Relaxed structures: Cs3ReO5

One point defect at a time was put into Cs3ReO5: O vacancy (site 1 of 3); O vacancy (site 2 of 3). The perfect cell has 36 atoms. Its lattice was held, and the atoms relaxed.

Cs3ReO5 (Cmcm), relaxed in HSE06:
{"group": "Cmcm", "cell": {"a": 9.763, "b": 8.976, "c": 9.114}, "sites": [["Cs", "4c", 0, 0.2103, 0.25], ["Cs", "8e", 0.2361, 0.5, 0], ["O", "4c", 0, 0.4564, 0.75], ["O", "8f", 0, 0.1614, 0.5786], ["O", "8g", 0.1882, 0.2541, 0.75], ["Re", "4c", 0, 0.2573, 0.75]]}

Cs3ReO5 (Cmcm), relaxed in PBEsol:
{"group": "Cmcm", "cell": {"a": 9.644, "b": 8.713, "c": 9.015}, "sites": [["Cs", "4c", 0, 0.2009, 0.25], ["Cs", "8e", 0.2334, 0.5, 0], ["O", "4c", 0, 0.462, 0.75], ["O", "8f", 0, 0.157, 0.575], ["O", "8g", 0.1923, 0.2505, 0.75], ["Re", "4c", 0, 0.2557, 0.75]]}

Cs3ReO5 (Cmcm), relaxed in r2SCAN:
{"group": "Cmcm", "cell": {"a": 9.738, "b": 8.763, "c": 9.136}, "sites": [["Cs", "4c", 0, 0.1986, 0.25], ["Cs", "8e", 0.2316, 0.5, 0], ["O", "4c", 0, 0.4605, 0.75], ["O", "8f", 0, 0.1587, 0.5771], ["O", "8g", 0.1901, 0.2501, 0.75], ["Re", "4c", 0, 0.2558, 0.75]]}

A neutral O vacancy (site 1 of 3) in Cs3ReO5 (Cmcm), 36-atom cell, relaxed in HSE06:
{"group": "Imm2", "cell": {"a": 9.763, "b": 18.229, "c": 8.976}, "sites": [["Cs", "2a", 0, 0, 0.205], ["Cs", "2b", 0, 0.5, 0.2382], ["Cs", "4d", 0, 0.2466, 0.79], ["Cs", "8e", 0.2354, 0.3692, 0.5106], ["Cs", "8e", 0.243, 0.1243, 0.5047], ["O", "2a", 0, 0, 0.5427], ["O", "4c", 0.1795, 0.5, 0.7058], ["O", "4c", 0.1886, 0, 0.742], ["O", "4d", 0, 0.0844, 0.8423], ["O", "4d", 0, 0.1671, 0.1537], ["O", "4d", 0, 0.2416, 0.4589], ["O", "4d", 0, 0.3399, 0.1836], ["O", "4d", 0, 0.4049, 0.8121], ["O", "8e", 0.1879, 0.2498, 0.254], ["Re", "2a", 0, 0, 0.7429], ["Re", "2b", 0, 0.5, 0.7571], ["Re", "4d", 0, 0.2495, 0.2613]]}

A neutral O vacancy (site 1 of 3) in Cs3ReO5 (Cmcm), 36-atom cell, relaxed in PBEsol:
{"group": "Imm2", "cell": {"a": 9.644, "b": 18.029, "c": 8.713}, "sites": [["Cs", "2a", 0, 0, 0.1967], ["Cs", "2b", 0, 0.5, 0.2299], ["Cs", "4d", 0, 0.2467, 0.7994], ["Cs", "8e", 0.2327, 0.3696, 0.5096], ["Cs", "8e", 0.2396, 0.1247, 0.5046], ["O", "2a", 0, 0, 0.5376], ["O", "4c", 0.1831, 0.5, 0.7094], ["O", "4c", 0.1926, 0, 0.7461], ["O", "4d", 0, 0.0861, 0.8475], ["O", "4d", 0, 0.1643, 0.1517], ["O", "4d", 0, 0.2432, 0.4641], ["O", "4d", 0, 0.3408, 0.1748], ["O", "4d", 0, 0.4034, 0.8161], ["O", "8e", 0.192, 0.2499, 0.2501], ["Re", "2a", 0, 0, 0.7449], ["Re", "2b", 0, 0.5, 0.7602], ["Re", "4d", 0, 0.2495, 0.2589]]}

A neutral O vacancy (site 1 of 3) in Cs3ReO5 (Cmcm), 36-atom cell, relaxed in r2SCAN:
{"group": "Imm2", "cell": {"a": 9.738, "b": 18.273, "c": 8.763}, "sites": [["Cs", "2a", 0, 0, 0.1951], ["Cs", "2b", 0, 0.5, 0.2258], ["Cs", "4d", 0, 0.2469, 0.8013], ["Cs", "8e", 0.2311, 0.3701, 0.5087], ["Cs", "8e", 0.2377, 0.1244, 0.5029], ["O", "2a", 0, 0, 0.5396], ["O", "4c", 0.1818, 0.5, 0.7118], ["O", "4c", 0.1905, 0, 0.7474], ["O", "4d", 0, 0.0851, 0.846], ["O", "4d", 0, 0.1654, 0.1536], ["O", "4d", 0, 0.2435, 0.4627], ["O", "4d", 0, 0.3399, 0.1768], ["O", "4d", 0, 0.4045, 0.8159], ["O", "8e", 0.1898, 0.25, 0.2498], ["Re", "2a", 0, 0, 0.7453], ["Re", "2b", 0, 0.5, 0.761], ["Re", "4d", 0, 0.2496, 0.2592]]}

A neutral O vacancy (site 2 of 3) in Cs3ReO5 (Cmcm), 36-atom cell, relaxed in HSE06:
35
Lattice="0 8.9762 0 -9.7635 0 0 4.8817 -4.4881 9.1145" pbc="T T T"
Cs -7.456 4.573 0.02
Cs -2.308 4.573 0.02
O -4.882 2.841 0.583
O 0 7.268 0.644
Cs 0 1.87 2.259
O -6.717 2.288 2.308
Re -4.882 2.272 2.266
O -3.047 2.288 2.308
Re 0 6.636 2.306
O -7.924 6.656 2.325
O -1.84 6.656 2.325
Cs -4.882 6.489 2.396
O -4.882 0.504 2.527
O 0 4.858 2.506
O -4.882 3.439 3.634
O 0 -1.279 3.738
Cs -2.26 4.411 4.543
Cs 2.26 4.411 4.543
Cs -7.179 0.018 4.596
Cs -2.585 0.018 4.596
O 0 1.476 5.351
O -4.882 -0.376 6.55
O -3.133 -2.382 6.591
O 3.133 -2.382 6.591
Cs 0 -1.921 6.746
Cs -4.882 2.586 6.795
O -1.836 2.269 6.928
Re 0 2.318 6.92
O 1.836 2.269 6.928
O 0 4.102 6.904
Re -4.882 -2.127 6.998
O -4.882 -3.267 8.392
O 0 1.482 8.503
Cs -2.329 -4.463 9.089
Cs 2.329 -4.463 9.089

A neutral O vacancy (site 2 of 3) in Cs3ReO5 (Cmcm), 36-atom cell, relaxed in PBEsol:
35
Lattice="0 8.7129 0 -9.6439 0 0 4.822 -4.3564 9.0147" pbc="T T T"
Cs -7.385 4.424 0.034
Cs -2.259 4.424 0.034
O -4.822 2.873 0.587
O 0 7.166 0.631
Cs 0 1.74 2.239
O -6.675 2.244 2.28
Re -4.822 2.215 2.253
O -2.969 2.244 2.28
O -7.788 6.502 2.29
O -1.856 6.502 2.29
Re 0 6.458 2.279
O -4.822 0.427 2.432
O 0 4.665 2.401
Cs -4.822 6.218 2.379
O -4.822 3.306 3.698
O 0 -1.272 3.782
Cs -7.082 0.016 4.524
Cs -2.562 0.016 4.524
Cs -2.202 4.273 4.498
Cs 2.202 4.273 4.498
O 0 1.405 5.251
O -4.822 -0.344 6.372
O -3.057 -2.34 6.522
O 3.057 -2.34 6.522
Cs 0 -1.782 6.7
Cs -4.822 2.568 6.719
O -1.853 2.171 6.846
Re 0 2.238 6.842
O 1.853 2.171 6.846
O 0 4.033 6.829
Re -4.822 -2.076 6.902
O -4.822 -3.162 8.346
O 0 1.408 8.442
Cs -2.277 -4.343 9.004
Cs 2.277 -4.343 9.004

A neutral O vacancy (site 2 of 3) in Cs3ReO5 (Cmcm), 36-atom cell, relaxed in r2SCAN:
35
Lattice="0 8.7628 0 -9.738 0 0 4.869 -4.3814 9.1363" pbc="T T T"
Cs -7.478 4.443 0.02
Cs -2.26 4.443 0.02
O -4.869 2.886 0.626
O 0 7.23 0.676
Cs 0 1.727 2.258
Re -4.869 2.224 2.288
O -6.719 2.257 2.311
O -3.019 2.257 2.311
O -7.885 6.544 2.316
O -1.853 6.544 2.316
Re 0 6.493 2.307
O 0 4.701 2.389
Cs -4.869 6.23 2.391
O -4.869 0.439 2.458
O -4.869 3.297 3.741
O 0 -1.33 3.835
Cs -7.14 0.022 4.594
Cs -2.598 0.022 4.594
Cs -2.206 4.308 4.561
Cs 2.206 4.308 4.561
O 0 1.441 5.323
O -4.869 -0.345 6.517
O -3.102 -2.346 6.622
O 3.102 -2.346 6.622
Cs 0 -1.77 6.806
Cs -4.869 2.608 6.823
O -1.849 2.18 6.926
O 1.849 2.18 6.926
Re 0 2.253 6.922
O 0 4.044 6.922
Re -4.869 -2.091 7.002
O -4.869 -3.194 8.433
O 0 1.417 8.516
Cs -2.277 -4.366 9.133
Cs 2.277 -4.366 9.133
